Relaxed structures: I4/mcm BaTe2(100) on P63/mmc WSe2(0001)

2 cells of BaTe2(100) on 14 of WSe2(0001), with [01-1] along [01-10]; the film is strained by +3.8% and −1.3% in the plane and −0.7% along its normal. The learned potential PET-MAD placed the film on the substrate, for up to three pairs of terminations. DFT then relaxed up to 6 Å on each side of the interface, with the rest of the substrate held and the rest of the film rigid, and the same atoms of each slab alone.

The interface (28 Ba, 112 Se, 56 Te and 56 W atoms), relaxed in r2SCAN+rVV10:
252
Lattice="-9.8979 -5.7146 0 3.2993 -11.4292 0 0 0 64" pbc="T T F"
Se -6.592 -13.341 7.262
Se -3.293 -13.341 7.262
Se -8.242 -10.484 7.262
Se -4.942 -10.484 7.262
Se -1.643 -10.484 7.262
Se 1.656 -10.484 7.262
Se -6.592 -7.626 7.262
Se -3.293 -7.626 7.262
Se 0.006 -7.626 7.262
Se -8.242 -4.769 7.262
Se -4.942 -4.769 7.262
Se -1.643 -4.769 7.262
Se -3.293 -1.912 7.262
Se 0.006 -1.912 7.262
W -6.595 -15.246 8.925
W -4.945 -12.388 8.925
W -1.646 -12.388 8.925
W -6.595 -9.531 8.925
W -3.296 -9.531 8.925
W 0.004 -9.531 8.925
W -8.245 -6.674 8.925
W -4.945 -6.674 8.925
W -1.646 -6.674 8.925
W 1.653 -6.674 8.925
W -6.595 -3.817 8.925
W -3.296 -3.817 8.925
W 0.004 -3.816 8.925
W -1.646 -0.959 8.925
Se -6.595 -13.341 10.586
Se -3.296 -13.341 10.586
Se -8.244 -10.484 10.586
Se -4.945 -10.484 10.586
Se -1.646 -10.484 10.586
Se 1.653 -10.484 10.586
Se -6.595 -7.627 10.586
Se -3.296 -7.627 10.586
Se 0.004 -7.627 10.586
Se -8.245 -4.769 10.586
Se -4.945 -4.769 10.586
Se -1.646 -4.769 10.586
Se -3.296 -1.912 10.586
Se 0.004 -1.912 10.586
Se -6.599 -15.239 13.902
Se -4.949 -12.382 13.902
Se -1.65 -12.382 13.902
Se -6.599 -9.524 13.902
Se -3.299 -9.524 13.902
Se 0 -9.524 13.902
Se -8.248 -6.667 13.902
Se -4.949 -6.667 13.902
Se -1.65 -6.667 13.902
Se 1.65 -6.667 13.902
Se -6.599 -3.81 13.902
Se -3.299 -3.81 13.902
Se 0 -3.81 13.902
Se -1.65 -0.952 13.902
W -6.599 -13.334 15.568
W -3.299 -13.334 15.568
W -8.248 -10.477 15.568
W -4.949 -10.477 15.568
W -1.65 -10.477 15.568
W 1.65 -10.477 15.568
W -6.599 -7.619 15.568
W -3.299 -7.619 15.568
W 0 -7.619 15.568
W -8.248 -4.762 15.568
W -4.949 -4.762 15.568
W -1.65 -4.762 15.568
W -3.299 -1.905 15.568
W 0 -1.905 15.568
Se -6.599 -15.239 17.234
Se -4.949 -12.382 17.234
Se -1.65 -12.382 17.234
Se -6.599 -9.524 17.234
Se -3.299 -9.524 17.234
Se 0 -9.524 17.234
Se -8.248 -6.667 17.234
Se -4.949 -6.667 17.234
Se -1.65 -6.667 17.234
Se 1.65 -6.667 17.234
Se -6.599 -3.81 17.234
Se -3.299 -3.81 17.234
Se 0 -3.81 17.234
Se -1.65 -0.952 17.234
Se -6.599 -13.334 20.443
Se -3.299 -13.334 20.443
Se -8.248 -10.477 20.443
Se -4.949 -10.477 20.443
Se -1.65 -10.477 20.443
Se 1.65 -10.477 20.443
Se -6.599 -7.619 20.443
Se -3.299 -7.619 20.443
Se 0 -7.619 20.443
Se -8.248 -4.762 20.443
Se -4.949 -4.762 20.443
Se -1.65 -4.762 20.443
Se -3.299 -1.905 20.443
Se 0 -1.905 20.443
W -6.599 -15.239 22.11
W -4.949 -12.382 22.11
W -1.65 -12.382 22.11
W -6.599 -9.524 22.11
W -3.299 -9.524 22.11
W 0 -9.524 22.11
W -8.248 -6.667 22.11
W -4.949 -6.667 22.11
W -1.65 -6.667 22.11
W 1.65 -6.667 22.11
W -6.599 -3.81 22.11
W -3.299 -3.81 22.11
W 0 -3.81 22.11
W -1.65 -0.952 22.11
Se -6.599 -13.334 23.776
Se -3.299 -13.334 23.776
Se -8.248 -10.477 23.776
Se -4.949 -10.477 23.776
Se -1.65 -10.477 23.776
Se 1.65 -10.477 23.776
Se -6.599 -7.619 23.776
Se -3.299 -7.619 23.776
Se 0 -7.619 23.776
Se -8.248 -4.762 23.776
Se -4.949 -4.762 23.776
Se -1.65 -4.762 23.776
Se -3.299 -1.905 23.776
Se 0 -1.905 23.776
Se -4.98 -12.381 27.041
Se -6.634 -15.232 27.06
Se -3.342 -15.238 27.051
Se -1.676 -12.36 27.063
Se 1.625 -12.366 27.068
Se -6.637 -9.527 27.057
Se -3.328 -9.516 27.062
Se -0.04 -9.509 27.085
Se -8.286 -6.66 27.065
Se -4.97 -6.669 27.052
Se -1.682 -6.656 27.067
Se 1.605 -6.66 27.077
Se -3.331 -3.794 27.053
Se -0.034 -3.794 27.067
W -4.989 -16.181 28.734
W -6.626 -13.329 28.721
W -3.326 -13.33 28.709
W -0.029 -13.316 28.725
W -8.288 -10.464 28.733
W -4.982 -10.481 28.716
W -1.695 -10.464 28.745
W 1.622 -10.464 28.736
W -6.621 -7.618 28.71
W -3.327 -7.613 28.737
W -0.046 -7.603 28.748
W -4.988 -4.76 28.705
W -1.684 -4.744 28.728
W -0.036 -1.897 28.744
Se -6.631 -15.221 30.405
Se -3.328 -15.232 30.388
Se -4.966 -12.388 30.364
Se -1.684 -12.38 30.403
Se 1.615 -12.364 30.409
Se -6.628 -9.518 30.394
Se -3.356 -9.524 30.399
Se -0.035 -9.516 30.415
Se -8.26 -6.67 30.376
Se -4.984 -6.657 30.395
Se 1.622 -6.657 30.406
Se -1.693 -6.636 30.403
Se -3.355 -3.798 30.366
Se -0.036 -3.802 30.414
Te -8.747 -5.528 33.404
Te -2.27 -3.21 33.445
Te -1.987 -8.398 33.484
Te -5.583 -11.5 33.574
Ba -0.421 -11.453 34.24
Ba -5.505 -4.301 34.197
Ba -7.125 -8.508 34.311
Ba 1.161 -7.104 34.278
Te -3.585 -12.603 35.162
Te 2.655 -10.197 35.246
Te -3.939 -7.382 35.186
Te -0.329 -4.006 35.258
Te -7.078 -11.026 36.749
Te -3.831 -2.512 36.739
Te -0.512 -8.918 36.752
Te -7.119 -6.016 36.785
Ba -5.443 -14.238 37.833
Ba -3.788 -9.982 37.763
Ba -2.146 -5.697 37.825
Ba -0.517 -1.397 37.805
Te -2.233 -13.149 38.837
Te 1.232 -9.649 38.835
Te -5.367 -6.791 38.835
Te 1.066 -4.578 38.837
Te -5.534 -11.717 40.434
Te -2.069 -8.218 40.432
Te -8.668 -5.361 40.432
Te -2.235 -3.146 40.434
Ba -0.503 -11.397 41.426
Ba -7.102 -8.54 41.426
Ba 1.148 -7.113 41.423
Ba -5.451 -4.256 41.423
Te -3.717 -12.506 42.412
Te 2.716 -10.292 42.415
Te -3.883 -7.435 42.415
Te -0.418 -3.934 42.412
Te -7.018 -11.075 44.01
Te -0.585 -8.86 44.011
Te -7.184 -6.003 44.011
Te -3.719 -2.503 44.01
Ba -5.452 -14.255 45.003
Ba -3.801 -9.971 45
Ba -2.153 -5.683 45.003
Ba -0.502 -1.399 45
Te -2.233 -13.149 45.992
Te 1.232 -9.649 45.989
Te -5.367 -6.791 45.989
Te 1.066 -4.578 45.992
Te -5.534 -11.717 47.588
Te -2.069 -8.218 47.587
Te -8.668 -5.361 47.587
Te -2.235 -3.146 47.588
Ba -0.503 -11.397 48.58
Ba -7.102 -8.54 48.58
Ba 1.148 -7.113 48.577
Ba -5.451 -4.256 48.577
Te -3.717 -12.506 49.567
Te 2.716 -10.292 49.57
Te -3.883 -7.435 49.57
Te -0.418 -3.934 49.567
Te -7.018 -11.075 51.164
Te -0.585 -8.86 51.166
Te -7.184 -6.003 51.166
Te -3.719 -2.503 51.164
Ba -5.452 -14.255 52.196
Ba -3.803 -9.973 52.181
Ba -2.153 -5.683 52.196
Ba -0.504 -1.401 52.181
Te -2.19 -13.154 53.169
Te 1.194 -9.642 53.161
Te -5.404 -6.785 53.161
Te 1.109 -4.582 53.169
Te -5.461 -11.726 54.886
Te -2.145 -8.21 54.883
Te -8.743 -5.352 54.883
Te -2.162 -3.154 54.886
Ba -0.495 -11.398 55.644
Ba -7.093 -8.54 55.644
Ba 1.148 -7.116 55.611
Ba -5.45 -4.259 55.611
Te -3.602 -12.618 56.754
Te 2.605 -10.176 56.766
Te -3.993 -7.319 56.766
Te -0.302 -4.046 56.754

The strained slab of I4/mcm BaTe2(100) alone (28 Ba and 56 Te atoms), relaxed in r2SCAN+rVV10:
84
Lattice="-9.8979 -5.7146 0 3.2993 -11.4292 0 0 0 38.4" pbc="T T F"
Te -5.643 -11.6 7.448
Te -2.345 -3.029 7.449
Te -1.958 -8.335 7.452
Te -8.557 -5.478 7.45
Ba 1.15 -7.111 8.543
Ba -5.45 -4.254 8.543
Ba -0.502 -11.398 8.574
Ba -7.102 -8.54 8.574
Te -3.782 -12.502 9.323
Te 2.776 -10.292 9.323
Te -3.823 -7.434 9.323
Te -0.483 -3.93 9.323
Te -7.066 -11.064 11.018
Te -0.536 -8.872 11.016
Te -7.136 -6.014 11.017
Te -3.767 -2.493 11.018
Ba -5.452 -14.254 12.006
Ba -3.802 -9.969 11.989
Ba -2.153 -5.683 12.005
Ba -0.503 -1.397 11.99
Te -2.235 -13.148 13.034
Te 1.23 -9.648 13.031
Te -5.369 -6.79 13.031
Te 1.065 -4.577 13.034
Te -5.536 -11.716 14.63
Te -2.071 -8.217 14.629
Te -8.669 -5.36 14.629
Te -2.236 -3.145 14.63
Ba -0.505 -11.396 15.622
Ba -7.104 -8.539 15.622
Ba 1.146 -7.112 15.619
Ba -5.452 -4.255 15.619
Te -3.719 -12.505 16.609
Te 2.714 -10.291 16.611
Te -3.884 -7.434 16.611
Te -0.42 -3.933 16.609
Te -7.02 -11.074 18.206
Te -0.587 -8.859 18.207
Te -7.185 -6.002 18.207
Te -3.72 -2.502 18.206
Ba -5.454 -14.254 19.2
Ba -3.803 -9.97 19.197
Ba -2.155 -5.682 19.2
Ba -0.503 -1.398 19.197
Te -2.235 -13.148 20.189
Te 1.23 -9.648 20.186
Te -5.369 -6.79 20.186
Te 1.065 -4.577 20.189
Te -5.536 -11.716 21.785
Te -2.071 -8.217 21.784
Te -8.669 -5.36 21.784
Te -2.236 -3.145 21.785
Ba -0.505 -11.396 22.777
Ba -7.104 -8.539 22.777
Ba 1.146 -7.112 22.774
Ba -5.452 -4.255 22.774
Te -3.719 -12.505 23.763
Te 2.714 -10.291 23.766
Te -3.884 -7.434 23.766
Te -0.42 -3.933 23.763
Te -7.02 -11.074 25.361
Te -0.587 -8.859 25.362
Te -7.185 -6.002 25.362
Te -3.72 -2.502 25.361
Ba -5.454 -14.254 26.393
Ba -3.805 -9.972 26.377
Ba -2.154 -5.682 26.393
Ba -0.505 -1.4 26.377
Te -2.192 -13.153 27.365
Te 1.193 -9.641 27.358
Te -5.406 -6.784 27.358
Te 1.108 -4.581 27.365
Te -5.463 -11.725 29.082
Te -2.146 -8.209 29.079
Te -8.745 -5.351 29.079
Te -2.163 -3.153 29.082
Ba -0.496 -11.397 29.84
Ba -7.095 -8.539 29.84
Ba 1.147 -7.115 29.808
Ba -5.452 -4.258 29.808
Te -3.603 -12.617 30.95
Te 2.604 -10.175 30.963
Te -3.995 -7.318 30.963
Te -0.304 -4.045 30.95
